Relaxed point defects in LiCs2Ge3Sb (P213)

Each is one defect in a periodic cell, named by the atoms that it adds and removes. Nearby atoms may have rearranged, and its site needn't be the most stable one. Unless it was free, the lattice is the bulk crystal's, which may come from another functional.

Li in place of one Sb atom (Cs16Ge24Li9Sb7, charge +1, atomic moments summing to 0.4 μB), relaxed in r2SCAN:
56
Lattice="9.817 9.817 0 9.817 0 -9.817 0 9.817 -9.817" pbc="T T T"
Ge 13.607 13.79 -18.698
Ge 15.453 15.626 -18.568
Ge 9.365 9.423 -18.515
Li 11.27 11.266 -17.59
Li 17.235 17.402 -17.343
Li 13.075 13.006 -16.199
Ge 13.498 10.432 -16.096
Ge 10.495 13.322 -15.828
Sb 18.715 15.658 -15.653
Ge 15.668 18.824 -15.712
Cs 9.71 9.687 -14.567
Cs 15.01 15.061 -14.54
Ge 15.246 11.165 -14.341
Ge 11.133 15.17 -14.138
Ge 5.873 10.811 -13.931
Sb 13.736 8.988 -13.836
Ge 9.094 13.71 -13.768
Ge 18.813 13.699 -13.771
Sb 13.775 18.748 -13.767
Ge 10.785 5.664 -13.726
Li 17.139 12.083 -12.527
Li 7.462 12.187 -12.372
Li 12.06 16.985 -12.3
Li 12.176 7.249 -12.201
Cs 7.405 7.358 -12.133
Cs 12.237 12.223 -12.099
Ge 18.651 10.538 -10.942
Ge 10.648 8.804 -10.75
Ge 8.856 10.631 -10.786
Sb 15.656 13.764 -10.761
Ge 10.478 18.623 -10.822
Sb 5.82 13.73 -10.672
Ge 13.715 15.676 -10.718
Ge 13.714 5.843 -10.608
Cs 9.764 4.865 -9.87
Cs 4.939 9.728 -9.874
Cs 14.774 9.784 -9.812
Cs 9.813 14.709 -9.827
Ge 8.819 8.828 -8.994
Ge 5.659 5.891 -8.889
Ge 13.714 13.91 -8.895
Sb 10.729 10.697 -8.84
Li 7.235 7.423 -7.464
Cs 7.184 2.473 -7.333
Cs 2.394 7.167 -7.337
Cs 12.299 7.408 -7.324
Cs 7.442 12.293 -7.349
Li 12.346 12.368 -7.31
Ge 5.811 9.091 -5.958
Sb 8.981 5.759 -5.923
Ge 13.862 10.817 -5.876
Ge 10.805 13.722 -5.729
Cs 4.864 4.906 -4.933
Cs 9.771 9.804 -4.89
Cs 2.476 2.46 -2.461
Cs 7.226 7.206 -2.529

Li in place of one Sb atom (Cs16Ge24Li9Sb7, charge -1, atomic moments summing to 0.3 μB), relaxed in r2SCAN:
56
Lattice="9.817 9.817 0 9.817 0 -9.817 0 9.817 -9.817" pbc="T T T"
Ge 13.566 13.821 -18.915
Ge 18.776 18.851 -18.695
Li 10.883 10.905 -18.595
Ge 15.391 15.594 -18.546
Li 17.124 17.304 -17.419
Li 12.761 12.759 -16.756
Ge 13.77 10.623 -15.853
Ge 10.621 13.551 -15.665
Sb 18.643 15.645 -15.652
Ge 15.664 18.748 -15.735
Cs 9.749 9.746 -14.722
Cs 14.816 14.818 -14.572
Ge 15.622 10.914 -14.061
Ge 5.87 10.735 -13.953
Ge 10.914 15.399 -13.878
Sb 13.852 8.911 -13.771
Ge 18.781 13.699 -13.756
Sb 13.768 18.676 -13.796
Ge 10.74 5.671 -13.742
Ge 9.02 13.741 -13.716
Li 7.423 12.151 -12.403
Li 12.152 7.263 -12.259
Li 17.312 12.018 -12.305
Cs 7.347 7.339 -12.203
Cs 12.281 12.225 -12.217
Li 11.961 17.133 -12.147
Ge 10.632 8.794 -10.798
Ge 8.846 10.626 -10.832
Sb 5.875 13.818 -10.751
Sb 15.643 13.764 -10.755
Ge 13.785 5.948 -10.698
Ge 13.677 15.688 -10.704
Ge 18.81 10.842 -10.595
Ge 10.909 18.821 -10.502
Cs 9.733 4.888 -9.872
Cs 4.886 9.727 -9.853
Cs 14.876 9.822 -9.809
Cs 9.86 14.831 -9.791
Ge 8.81 8.833 -9.037
Ge 5.653 5.91 -8.906
Sb 10.736 10.703 -8.901
Ge 13.714 13.926 -8.872
Li 7.248 7.41 -7.492
Cs 7.293 2.46 -7.333
Cs 2.419 7.311 -7.281
Cs 12.234 7.354 -7.311
Cs 7.39 12.256 -7.348
Li 12.349 12.365 -7.291
Ge 5.906 8.998 -5.902
Ge 13.871 10.755 -5.902
Sb 8.878 5.82 -5.832
Ge 10.757 13.729 -5.741
Cs 4.913 4.938 -4.866
Cs 9.785 9.815 -4.695
Cs 2.446 2.386 -2.437
Cs 7.56 7.496 -2.255

Li in place of one Sb atom (Cs16Ge24Li9Sb7, charge -3, atomic moments summing to 0.3 μB), relaxed in r2SCAN:
56
Lattice="9.817 9.817 0 9.817 0 -9.817 0 9.817 -9.817" pbc="T T T"
Li 10.795 10.756 -18.699
Ge 13.663 13.87 -18.691
Ge 15.453 15.7 -18.59
Ge 18.822 18.815 -18.58
Li 17.148 17.285 -17.459
Li 12.362 12.397 -17.097
Ge 13.78 10.777 -15.751
Ge 15.685 18.744 -15.754
Ge 10.777 13.669 -15.597
Sb 18.668 15.638 -15.645
Cs 9.809 9.803 -14.766
Cs 14.679 14.695 -14.746
Ge 5.926 10.776 -14.008
Ge 15.693 10.893 -14.002
Sb 13.856 8.936 -13.753
Ge 10.86 15.506 -13.787
Sb 13.799 18.742 -13.782
Ge 10.771 5.676 -13.731
Ge 9.063 13.737 -13.719
Ge 18.822 13.688 -13.731
Li 7.436 12.198 -12.395
Li 17.34 12.014 -12.297
Cs 7.324 7.314 -12.241
Li 12.18 7.269 -12.232
Cs 12.289 12.256 -12.199
Li 12.011 17.184 -12.174
Ge 10.585 8.752 -10.787
Ge 8.832 10.618 -10.83
Ge 18.761 10.711 -10.689
Sb 5.84 13.814 -10.721
Sb 15.651 13.765 -10.748
Ge 13.691 15.712 -10.722
Ge 10.741 18.733 -10.672
Ge 13.712 5.892 -10.628
Cs 9.779 4.801 -9.833
Cs 4.804 9.756 -9.784
Cs 15.008 9.782 -9.833
Cs 9.821 14.981 -9.841
Ge 8.785 8.853 -9.007
Ge 5.657 5.927 -8.909
Sb 10.757 10.704 -8.932
Ge 13.699 13.954 -8.88
Li 7.231 7.43 -7.454
Cs 7.519 2.383 -7.369
Cs 12.248 7.371 -7.282
Cs 2.378 7.459 -7.312
Cs 7.416 12.273 -7.332
Li 12.346 12.367 -7.318
Ge 5.848 9.056 -5.935
Ge 13.911 10.777 -5.937
Sb 8.878 5.818 -5.82
Ge 10.799 13.727 -5.72
Cs 4.913 4.916 -4.882
Cs 9.751 9.769 -4.623
Cs 2.42 2.371 -2.254
Cs 7.506 7.465 -2.21

Ge in place of one Cs atom (Cs15Ge25Li8Sb8, charge +1), relaxed in r2SCAN:
56
Lattice="9.817 9.817 0 9.817 0 -9.817 0 9.817 -9.817" pbc="T T T"
Ge 18.709 18.691 -18.839
Sb 10.81 10.758 -18.727
Ge 13.79 13.976 -18.661
Ge 15.55 15.775 -18.7
Li 17.13 17.293 -17.302
Li 12.385 12.425 -17.11
Ge 15.653 18.891 -15.853
Ge 13.893 10.855 -15.699
Sb 18.738 15.586 -15.736
Ge 10.858 13.795 -15.561
Cs 14.945 14.957 -14.648
Cs 9.441 9.423 -14.454
Ge 5.862 10.893 -14.085
Ge 10.858 5.676 -13.854
Ge 15.697 10.845 -13.921
Ge 18.995 13.638 -13.904
Sb 13.817 18.814 -13.899
Sb 13.838 8.917 -13.807
Ge 9.049 13.748 -13.773
Ge 10.841 15.511 -13.707
Li 17.452 12.113 -12.521
Li 7.407 12.23 -12.471
Cs 12.118 12.081 -12.397
Li 12.198 7.256 -12.277
Li 12.165 17.238 -12.336
Ge 10.579 8.8 -10.9
Ge 8.781 10.611 -10.93
Ge 18.723 10.668 -10.815
Sb 5.878 13.835 -10.754
Ge 10.699 18.657 -10.788
Ge 13.754 5.915 -10.677
Sb 15.869 13.898 -10.746
Ge 13.977 15.917 -10.67
Ge 6.685 6.832 -10.382
Cs 10.015 4.918 -9.99
Cs 4.888 10.07 -9.893
Cs 9.735 14.723 -9.852
Cs 14.732 9.768 -9.837
Ge 8.59 8.643 -9.377
Ge 13.582 13.861 -9.25
Sb 10.574 10.614 -8.893
Ge 5.605 5.563 -8.446
Li 7.305 7.487 -7.394
Li 12.233 12.248 -7.45
Cs 12.282 7.351 -7.314
Cs 7.365 12.292 -7.315
Cs 7.648 2.37 -7.196
Cs 2.379 7.515 -7.199
Ge 13.861 10.882 -6.027
Ge 5.885 9.067 -5.925
Ge 10.962 13.789 -5.897
Sb 8.94 5.893 -5.812
Cs 9.853 9.834 -4.947
Cs 4.911 4.913 -4.746
Cs 2.496 2.445 -2.478
Cs 7.4 7.394 -2.425

Ge in place of one Cs atom (Cs15Ge25Li8Sb8, charge +3), relaxed in r2SCAN:
56
Lattice="9.817 9.817 0 9.817 0 -9.817 0 9.817 -9.817" pbc="T T T"
Ge 18.673 18.728 -18.842
Sb 10.785 10.756 -18.697
Ge 13.783 13.944 -18.677
Ge 15.479 15.791 -18.678
Li 17.183 17.233 -17.359
Li 12.358 12.416 -17.115
Ge 15.595 18.803 -15.888
Ge 13.902 10.878 -15.698
Sb 18.723 15.573 -15.725
Ge 10.855 13.865 -15.595
Cs 14.917 14.755 -14.714
Cs 9.375 9.391 -14.388
Ge 5.726 11.101 -13.977
Ge 15.733 10.777 -13.919
Ge 18.944 13.612 -13.908
Ge 10.809 5.686 -13.832
Sb 13.767 8.947 -13.833
Ge 9.024 13.845 -13.807
Ge 10.896 15.617 -13.835
Sb 14.403 18.569 -13.564
Li 17.38 12.142 -12.478
Cs 12.123 12.142 -12.396
Li 7.485 12.321 -12.413
Li 12.184 7.257 -12.282
Li 12.168 17.277 -12.3
Ge 10.61 8.814 -10.895
Ge 8.816 10.685 -10.901
Ge 18.723 10.705 -10.823
Sb 5.868 13.866 -10.763
Sb 15.791 13.923 -10.765
Ge 10.671 18.695 -10.8
Ge 13.729 5.916 -10.69
Ge 13.821 15.843 -10.611
Ge 6.531 6.846 -10.457
Cs 9.917 4.957 -10.036
Cs 14.704 9.764 -9.914
Cs 9.775 14.729 -9.849
Cs 4.855 10.115 -9.731
Ge 8.519 8.645 -9.509
Ge 13.595 13.804 -9.134
Sb 10.589 10.567 -8.869
Ge 5.574 5.598 -8.45
Li 7.269 7.515 -7.48
Cs 12.215 7.29 -7.402
Cs 7.387 12.278 -7.354
Cs 7.641 2.444 -7.317
Li 12.194 12.162 -7.34
Cs 2.338 7.52 -7.21
Ge 5.859 9.041 -5.927
Sb 8.879 5.951 -5.831
Ge 13.802 10.687 -5.837
Ge 10.941 13.766 -5.84
Cs 9.774 9.826 -4.898
Cs 4.859 5.035 -4.742
Cs 2.411 2.476 -2.379
Cs 7.377 7.421 -2.407

Ge in place of one Cs atom (Cs15Ge25Li8Sb8, charge -1), relaxed in r2SCAN:
56
Lattice="9.817 9.817 0 9.817 0 -9.817 0 9.817 -9.817" pbc="T T T"
Sb 10.728 10.883 -18.888
Ge 18.654 18.786 -18.939
Ge 13.774 13.982 -18.657
Ge 15.54 15.777 -18.69
Li 17.128 17.359 -17.349
Li 12.4 12.363 -17.128
Ge 15.657 18.96 -15.854
Ge 13.987 10.828 -15.748
Sb 18.69 15.623 -15.731
Ge 10.858 13.75 -15.57
Cs 14.978 14.942 -14.565
Cs 9.347 9.46 -14.273
Ge 15.844 10.795 -14.042
Ge 5.853 10.917 -14.036
Ge 19.038 13.629 -13.958
Sb 13.823 18.801 -13.9
Ge 10.814 5.744 -13.845
Sb 13.91 8.959 -13.788
Ge 9.072 13.709 -13.77
Ge 10.843 15.5 -13.743
Li 17.391 12.193 -12.62
Li 7.468 12.205 -12.372
Li 12.207 7.335 -12.266
Cs 12.251 12.149 -12.318
Li 12.24 17.122 -12.286
Ge 18.693 10.65 -11.013
Sb 15.859 13.649 -10.903
Ge 10.646 8.822 -10.778
Ge 8.832 10.613 -10.775
Ge 13.868 15.591 -10.775
Ge 10.694 18.667 -10.842
Ge 13.755 5.915 -10.686
Sb 5.878 13.823 -10.735
Ge 6.568 6.356 -10.16
Cs 9.927 5.02 -10.099
Cs 5.008 9.704 -9.947
Cs 14.721 9.846 -9.851
Cs 10.006 14.735 -9.801
Ge 8.779 8.732 -9.093
Ge 13.927 13.638 -9.063
Sb 10.732 10.704 -8.855
Ge 4.865 6.067 -8.305
Li 7.18 7.276 -7.574
Cs 7.398 12.269 -7.389
Li 12.335 12.358 -7.449
Cs 7.527 2.508 -7.303
Cs 12.268 7.348 -7.311
Cs 2.102 7.85 -7.047
Ge 5.913 8.951 -5.974
Ge 13.842 10.928 -5.968
Ge 10.994 13.919 -5.937
Sb 8.918 5.847 -5.832
Cs 9.824 9.809 -5.007
Cs 4.87 4.998 -4.847
Cs 2.547 2.473 -2.489
Cs 7.414 7.319 -2.424

Ge in place of one Cs atom (Cs15Ge25Li8Sb8, charge -3), loosely relaxed in r2SCAN:
56
Lattice="9.817 9.817 0 9.817 0 -9.817 0 9.817 -9.817" pbc="T T T"
Ge 18.618 18.628 -18.971
Sb 10.727 10.67 -18.805
Ge 13.732 13.914 -18.611
Ge 15.481 15.714 -18.618
Li 17.108 17.306 -17.278
Li 12.332 12.311 -17.101
Ge 13.98 10.606 -15.914
Sb 18.926 15.613 -15.785
Ge 15.637 18.952 -15.77
Ge 10.662 13.818 -15.718
Ge 15.752 10.617 -14.091
Cs 15.486 15.458 -14.122
Ge 5.825 10.962 -13.996
Ge 18.946 13.698 -13.863
Ge 10.686 15.562 -13.87
Ge 10.908 5.647 -13.763
Sb 13.698 8.89 -13.841
Cs 9.308 9.257 -13.776
Ge 9.039 13.653 -13.776
Sb 13.772 18.873 -13.828
Cs 12.779 12.646 -13.063
Li 17.224 12.189 -12.555
Li 12.218 17.026 -12.34
Li 7.527 12.054 -12.216
Li 11.982 7.348 -11.997
Ge 18.662 10.622 -10.936
Ge 10.629 18.594 -10.907
Sb 15.654 13.631 -10.756
Ge 13.674 15.513 -10.789
Sb 5.796 13.814 -10.734
Ge 13.662 5.894 -10.586
Ge 7.781 7.82 -10.405
Ge 8.572 10.429 -10.407
Ge 10.404 8.654 -10.31
Cs 9.714 4.862 -9.957
Cs 4.872 9.797 -9.957
Cs 9.737 14.786 -10.005
Cs 14.678 9.764 -9.88
Sb 11.445 11.543 -9.943
Ge 5.793 6.013 -9.223
Ge 13.433 13.578 -9.135
Ge 8.928 9.068 -8.349
Li 7.198 7.291 -7.63
Cs 7.446 2.386 -7.369
Cs 2.514 7.302 -7.444
Li 12.074 12.078 -7.423
Cs 7.381 12.355 -7.286
Cs 12.25 7.344 -7.205
Ge 13.837 10.934 -5.969
Ge 5.849 8.717 -5.934
Sb 8.664 5.797 -5.833
Ge 11.007 13.688 -5.765
Cs 4.857 4.888 -5.119
Cs 9.805 9.787 -4.823
Cs 2.487 2.493 -2.386
Cs 7.228 7.302 -2.439

Ge in place of one Cs atom (Cs15Ge25Li8Sb8, charge +2, atomic moments summing to 0.4 μB), relaxed in r2SCAN:
56
Lattice="9.817 9.817 0 9.817 0 -9.817 0 9.817 -9.817" pbc="T T T"
Ge 18.683 18.706 -18.857
Sb 10.783 10.763 -18.707
Ge 13.765 13.963 -18.68
Ge 15.493 15.789 -18.687
Li 17.179 17.242 -17.345
Li 12.355 12.426 -17.109
Ge 15.617 18.843 -15.883
Ge 13.897 10.883 -15.696
Sb 18.727 15.551 -15.736
Ge 10.84 13.856 -15.596
Cs 14.91 14.783 -14.713
Cs 9.385 9.382 -14.399
Ge 5.761 11.066 -14.037
Ge 15.708 10.822 -13.923
Ge 18.968 13.624 -13.887
Ge 10.827 5.668 -13.832
Sb 13.804 8.938 -13.816
Ge 9.053 13.83 -13.782
Ge 10.86 15.609 -13.8
Sb 14.299 18.607 -13.618
Li 17.401 12.136 -12.492
Cs 12.111 12.124 -12.402
Li 7.471 12.31 -12.432
Li 12.179 7.262 -12.288
Li 12.162 17.276 -12.318
Ge 10.59 8.817 -10.91
Ge 8.818 10.676 -10.919
Ge 18.71 10.7 -10.81
Sb 5.868 13.865 -10.754
Sb 15.795 13.913 -10.752
Ge 10.684 18.693 -10.797
Ge 13.723 5.922 -10.685
Ge 13.825 15.843 -10.623
Ge 6.542 6.844 -10.448
Cs 9.937 4.96 -10.024
Cs 14.705 9.76 -9.893
Cs 9.757 14.726 -9.855
Cs 4.863 10.116 -9.745
Ge 8.529 8.642 -9.488
Ge 13.58 13.811 -9.141
Sb 10.558 10.56 -8.855
Ge 5.565 5.603 -8.449
Li 7.277 7.521 -7.463
Cs 12.227 7.297 -7.353
Li 12.193 12.166 -7.359
Cs 7.668 2.436 -7.27
Cs 7.386 12.278 -7.331
Cs 2.336 7.525 -7.189
Ge 5.857 9.058 -5.931
Ge 10.954 13.774 -5.859
Sb 8.889 5.936 -5.841
Ge 13.759 10.688 -5.846
Cs 9.793 9.823 -4.898
Cs 4.87 5.021 -4.74
Cs 2.429 2.466 -2.397
Cs 7.382 7.412 -2.416

Ge in place of one Cs atom (Cs15Ge25Li8Sb8, charge -2, atomic moments summing to 0.4 μB), loosely relaxed in r2SCAN:
56
Lattice="9.817 9.817 0 9.817 0 -9.817 0 9.817 -9.817" pbc="T T T"
Ge 18.6 18.618 -18.957
Sb 10.7 10.661 -18.746
Ge 13.722 13.929 -18.638
Ge 15.472 15.724 -18.626
Li 17.09 17.292 -17.281
Li 12.349 12.327 -17.126
Ge 13.95 10.672 -15.878
Ge 15.652 18.925 -15.753
Ge 10.704 13.767 -15.701
Sb 18.86 15.656 -15.738
Cs 15.291 15.284 -14.312
Cs 9.535 9.521 -14.122
Ge 15.75 10.656 -14.085
Ge 5.826 10.945 -14.004
Ge 18.9 13.702 -13.861
Ge 10.725 15.543 -13.882
Sb 13.713 8.91 -13.834
Ge 9.041 13.663 -13.787
Sb 13.786 18.853 -13.807
Ge 10.863 5.641 -13.748
Cs 12.67 12.558 -12.887
Li 17.239 12.169 -12.522
Li 7.471 12.094 -12.291
Li 12.196 17.04 -12.326
Li 12.024 7.309 -12.084
Ge 18.676 10.616 -10.918
Ge 10.639 18.597 -10.866
Ge 13.688 15.551 -10.763
Sb 15.649 13.657 -10.75
Sb 5.819 13.817 -10.731
Ge 13.685 5.904 -10.621
Ge 10.431 8.683 -10.475
Ge 8.7 10.531 -10.535
Ge 7.768 7.788 -10.389
Cs 9.773 4.866 -9.899
Cs 14.74 9.732 -9.876
Cs 4.9 9.781 -9.907
Cs 9.792 14.717 -9.939
Sb 11.324 11.31 -9.714
Ge 13.54 13.682 -9.05
Ge 5.669 5.862 -9.011
Ge 8.865 9.026 -8.488
Li 7.186 7.319 -7.63
Cs 2.477 7.308 -7.381
Li 12.15 12.174 -7.372
Cs 7.385 2.41 -7.347
Cs 7.414 12.334 -7.303
Cs 12.237 7.411 -7.244
Ge 13.829 10.885 -5.962
Sb 8.725 5.787 -5.866
Ge 5.82 8.774 -5.944
Ge 10.936 13.712 -5.774
Cs 4.838 4.884 -5.023
Cs 9.818 9.817 -4.949
Cs 7.3 7.278 -2.478
Cs 2.484 2.486 -2.37

Ge in place of one Li atom (Cs16Ge25Li7Sb8, charge +1), relaxed in r2SCAN:
56
Lattice="9.817 9.817 0 9.817 0 -9.817 0 9.817 -9.817" pbc="T T T"
Ge 15.929 16.017 -18.977
Ge 18.269 18.333 -18.995
Sb 10.434 10.417 -18.471
Ge 14.186 14.283 -18.236
Ge 12.396 12.489 -17.611
Li 17.114 17.241 -17.011
Ge 13.878 11.108 -15.894
Ge 11.07 13.649 -15.675
Ge 15.63 18.824 -15.617
Sb 18.756 15.615 -15.517
Cs 9.676 9.738 -14.631
Cs 14.815 14.833 -14.549
Sb 13.551 9.134 -14.051
Ge 15.551 10.961 -14.027
Ge 9.195 13.539 -14.01
Ge 5.851 10.83 -13.854
Ge 10.944 15.425 -13.909
Sb 13.765 18.763 -13.672
Ge 10.861 5.629 -13.619
Ge 18.889 13.668 -13.648
Li 7.521 12.219 -12.387
Li 17.231 12.163 -12.332
Cs 7.344 7.337 -12.155
Li 12.256 7.291 -12.168
Li 12.134 17.047 -12.173
Cs 12.263 12.286 -12.099
Ge 10.643 8.815 -10.78
Ge 18.531 10.518 -10.76
Ge 8.845 10.634 -10.799
Sb 5.813 13.732 -10.656
Sb 15.655 13.789 -10.684
Ge 10.467 18.493 -10.744
Ge 13.703 15.678 -10.615
Ge 13.745 5.858 -10.518
Cs 9.793 4.923 -9.854
Cs 4.917 9.744 -9.811
Cs 14.664 9.851 -9.785
Cs 9.82 14.687 -9.809
Ge 8.824 8.827 -9.015
Sb 10.729 10.708 -8.87
Ge 5.662 5.898 -8.797
Ge 13.729 13.906 -8.802
Li 7.24 7.468 -7.438
Cs 7.272 2.39 -7.332
Cs 2.361 7.237 -7.313
Cs 12.35 7.468 -7.276
Cs 7.528 12.332 -7.295
Li 12.329 12.342 -7.281
Ge 5.718 9.186 -6.083
Sb 9.051 5.705 -6.041
Ge 13.84 10.817 -5.797
Ge 10.855 13.693 -5.633
Cs 4.811 4.801 -4.9
Cs 9.866 9.861 -4.898
Cs 7.245 7.367 -2.807
Cs 2.381 2.342 -2.196

Ge in place of one Li atom (Cs16Ge25Li7Sb8, charge -1), relaxed in r2SCAN:
56
Lattice="9.817 9.817 0 9.817 0 -9.817 0 9.817 -9.817" pbc="T T T"
Ge 16.001 16.054 -19.025
Ge 18.335 18.338 -18.951
Sb 10.474 10.541 -18.528
Ge 14.061 14.447 -18.388
Ge 12.537 12.521 -17.743
Li 17.077 17.266 -17.013
Ge 11.133 13.598 -15.871
Ge 13.227 10.847 -15.689
Ge 15.614 18.847 -15.579
Sb 18.696 15.604 -15.514
Cs 9.751 9.709 -14.658
Cs 14.768 14.746 -14.644
Ge 15.371 11.099 -14.241
Ge 9.267 13.48 -14.183
Ge 11.026 15.342 -14.06
Ge 5.84 10.85 -13.812
Sb 13.727 18.793 -13.65
Ge 10.801 5.692 -13.605
Ge 18.856 13.703 -13.596
Sb 14.478 8.661 -13.494
Li 17.127 12.07 -12.458
Li 7.574 12.274 -12.421
Li 12.269 7.495 -12.345
Cs 12.31 12.119 -12.179
Li 12.09 16.992 -12.223
Cs 7.311 7.334 -12.116
Ge 10.639 8.833 -10.761
Ge 18.534 10.473 -10.793
Ge 8.827 10.65 -10.806
Ge 13.843 6.036 -10.665
Sb 5.804 13.781 -10.697
Sb 15.653 13.787 -10.685
Ge 10.54 18.5 -10.679
Ge 13.686 15.677 -10.623
Cs 14.766 9.798 -9.873
Cs 9.964 4.889 -9.845
Cs 4.783 9.809 -9.728
Cs 9.925 14.672 -9.616
Ge 8.801 8.845 -9.015
Sb 10.69 10.749 -8.858
Ge 5.666 5.932 -8.821
Ge 13.733 13.939 -8.784
Cs 7.262 2.38 -7.365
Li 7.147 7.591 -7.388
Cs 12.35 7.556 -7.29
Cs 7.304 12.37 -7.35
Li 12.331 12.364 -7.248
Cs 2.412 7.364 -7.123
Sb 9.066 5.722 -6.13
Ge 5.513 9.297 -6.148
Ge 13.839 10.857 -5.766
Ge 10.829 13.72 -5.595
Cs 9.551 9.894 -4.922
Cs 4.857 4.951 -4.83
Cs 7.836 6.916 -2.665
Cs 2.359 2.378 -2.209

Ge in place of one Li atom (Cs16Ge25Li7Sb8, charge -3), loosely relaxed in r2SCAN:
56
Lattice="9.817 9.817 0 9.817 0 -9.817 0 9.817 -9.817" pbc="T T T"
Ge 14.107 13.81 -18.989
Ge 15.737 15.791 -18.921
Ge 18.499 18.525 -18.901
Sb 10.805 10.829 -18.398
Ge 12.64 12.97 -17.305
Li 17.087 17.23 -17.317
Ge 13.261 11.012 -15.667
Ge 15.596 18.689 -15.712
Sb 18.61 15.584 -15.566
Ge 10.771 13.459 -15.508
Cs 9.781 9.734 -14.67
Cs 14.67 14.674 -14.737
Ge 15.37 11.05 -14.104
Ge 5.83 10.661 -13.915
Ge 10.832 15.354 -13.789
Sb 13.676 18.66 -13.805
Ge 10.728 5.711 -13.656
Ge 8.871 13.76 -13.656
Sb 14.288 8.633 -13.553
Ge 18.843 13.672 -13.644
Li 7.433 11.993 -12.361
Li 17.204 12.047 -12.404
Li 12.239 7.383 -12.329
Cs 12.263 12.115 -12.151
Li 12.014 17.075 -12.158
Cs 7.288 7.289 -12.129
Sb 6.275 14.174 -11.255
Ge 13.824 5.866 -10.802
Ge 8.868 10.504 -10.792
Ge 10.663 8.68 -10.715
Ge 18.737 10.705 -10.612
Sb 15.646 13.778 -10.646
Ge 13.697 15.704 -10.645
Ge 10.691 18.696 -10.547
Cs 14.862 9.65 -9.888
Cs 9.828 14.833 -9.769
Cs 9.993 4.737 -9.738
Cs 4.727 9.961 -9.718
Ge 8.857 8.754 -8.943
Sb 10.766 10.652 -8.878
Ge 5.659 5.978 -8.828
Ge 13.708 14.003 -8.771
Cs 7.249 12.349 -7.497
Cs 12.387 7.098 -7.394
Cs 7.367 2.332 -7.262
Li 7.135 7.618 -7.318
Li 12.333 12.39 -7.273
Cs 2.344 7.428 -7.135
Ge 5.463 9.357 -6.134
Sb 8.93 5.721 -5.911
Ge 13.855 10.753 -5.891
Ge 10.802 13.748 -5.645
Cs 4.934 5.019 -4.963
Cs 9.779 9.95 -5.006
Cs 7.842 7.557 -2.651
Cs 2.567 2.452 -2.287

Ge in place of one Li atom (Cs16Ge25Li7Sb8, charge -2, atomic moments summing to 0.4 μB), loosely relaxed in r2SCAN:
56
Lattice="9.817 9.817 0 9.817 0 -9.817 0 9.817 -9.817" pbc="T T T"
Ge 15.999 16.12 -18.972
Ge 18.333 18.386 -18.91
Sb 10.535 10.596 -18.562
Ge 14.114 14.365 -18.461
Ge 12.693 12.432 -17.945
Li 17.105 17.287 -16.984
Ge 13.236 10.918 -15.843
Ge 10.962 13.403 -15.839
Ge 15.597 18.828 -15.561
Sb 18.696 15.581 -15.5
Cs 9.777 9.77 -14.664
Cs 14.695 14.725 -14.722
Ge 15.361 11.124 -14.339
Ge 10.997 15.266 -14.031
Ge 9.118 13.603 -13.924
Ge 5.811 10.821 -13.784
Sb 13.687 18.777 -13.654
Ge 10.807 5.684 -13.59
Ge 18.872 13.684 -13.568
Sb 14.426 8.741 -13.464
Li 17.097 12.047 -12.491
Li 7.52 12.275 -12.38
Li 12.286 7.474 -12.33
Cs 12.291 12.113 -12.25
Li 12.013 16.961 -12.244
Cs 7.327 7.298 -12.127
Ge 10.646 8.801 -10.752
Ge 18.539 10.497 -10.778
Ge 8.848 10.629 -10.809
Sb 5.969 13.94 -10.772
Ge 13.87 6.053 -10.654
Sb 15.636 13.774 -10.687
Ge 10.532 18.507 -10.657
Ge 13.683 15.687 -10.634
Cs 9.996 4.82 -9.769
Cs 4.864 9.813 -9.768
Cs 14.747 9.823 -9.831
Cs 9.895 14.672 -9.718
Ge 8.808 8.834 -9.006
Sb 10.715 10.725 -8.86
Ge 5.669 5.939 -8.836
Ge 13.724 13.958 -8.781
Li 7.181 7.557 -7.359
Cs 7.287 12.356 -7.403
Cs 7.301 2.378 -7.302
Cs 12.323 7.45 -7.273
Cs 2.359 7.375 -7.158
Li 12.334 12.38 -7.243
Ge 5.456 9.238 -6.155
Sb 9.008 5.679 -6.034
Ge 13.834 10.85 -5.763
Ge 10.838 13.707 -5.574
Cs 9.574 9.891 -4.92
Cs 4.948 5.027 -4.821
Cs 7.811 7.076 -2.642
Cs 2.481 2.437 -2.167

Ge in place of one Li atom (Cs16Ge25Li7Sb8, charge +2, atomic moments summing to 0.4 μB), relaxed in r2SCAN:
56
Lattice="9.817 9.817 0 9.817 0 -9.817 0 9.817 -9.817" pbc="T T T"
Ge 18.2 18.261 -19.153
Ge 15.913 16.009 -18.957
Sb 10.446 10.476 -18.442
Ge 14.172 14.254 -18.276
Ge 12.412 12.508 -17.605
Li 17.085 17.212 -16.994
Ge 13.89 11.09 -15.94
Ge 11.086 13.634 -15.681
Ge 15.638 18.861 -15.639
Sb 18.762 15.62 -15.521
Cs 9.667 9.736 -14.574
Cs 14.829 14.839 -14.554
Sb 13.538 9.159 -14.067
Ge 15.537 10.985 -14.056
Ge 9.21 13.551 -14.026
Ge 5.84 10.846 -13.855
Ge 10.979 15.429 -13.938
Sb 13.777 18.755 -13.689
Ge 10.88 5.649 -13.639
Ge 18.924 13.675 -13.649
Li 7.537 12.215 -12.411
Li 17.223 12.189 -12.367
Cs 7.348 7.336 -12.161
Li 12.262 7.314 -12.181
Li 12.167 17.042 -12.182
Cs 12.272 12.294 -12.106
Ge 10.649 8.818 -10.78
Ge 8.848 10.641 -10.803
Sb 5.846 13.745 -10.674
Sb 15.661 13.792 -10.691
Ge 18.495 10.583 -10.639
Ge 13.719 15.685 -10.597
Ge 10.561 18.455 -10.563
Ge 13.76 5.863 -10.546
Cs 9.788 4.963 -9.877
Cs 4.978 9.742 -9.83
Cs 14.6 9.873 -9.784
Cs 9.85 14.621 -9.811
Ge 8.826 8.836 -9.022
Sb 10.731 10.716 -8.879
Ge 5.677 5.877 -8.783
Ge 13.732 13.892 -8.812
Li 7.253 7.462 -7.445
Cs 7.213 2.473 -7.278
Cs 2.422 7.206 -7.268
Cs 12.365 7.477 -7.295
Cs 7.545 12.339 -7.295
Li 12.328 12.339 -7.292
Sb 9.088 5.714 -6.065
Ge 5.723 9.179 -6.094
Ge 13.826 10.827 -5.798
Ge 10.865 13.703 -5.649
Cs 9.876 9.862 -4.966
Cs 4.795 4.795 -4.925
Cs 7.172 7.344 -2.901
Cs 2.445 2.391 -2.235
